Relaxed structures: AlP/AlAs on AlAs0.375P0.625(001)

Each layer is strained to the substrate's lattice, and an alloy is one quasirandom cell.

A superlattice of the two layers (Al12As6P6), relaxed in r2SCAN:
24
Lattice="3.9167 0 0 0 3.9167 0 0 0 33.5156" pbc="T T T"
Al 0 0 0.695
P 1.958 0 2.041
Al 1.958 1.958 3.387
P 0 1.958 4.731
Al 0 0 6.076
P 1.958 0 7.422
Al 1.958 1.958 8.768
P 0 1.958 10.115
Al 0 0 11.463
P 1.958 0 12.812
Al 1.958 1.958 14.161
P 0 1.958 15.508
Al 0 0 16.86
As 1.958 0 18.307
Al 1.958 1.958 19.754
As 0 1.958 21.202
Al 0 0 22.65
As 1.958 0 24.097
Al 1.958 1.958 25.543
As 0 1.958 26.989
Al 0 0 28.434
As 1.958 0 29.878
Al 1.958 1.958 31.322
As 0 1.958 32.767
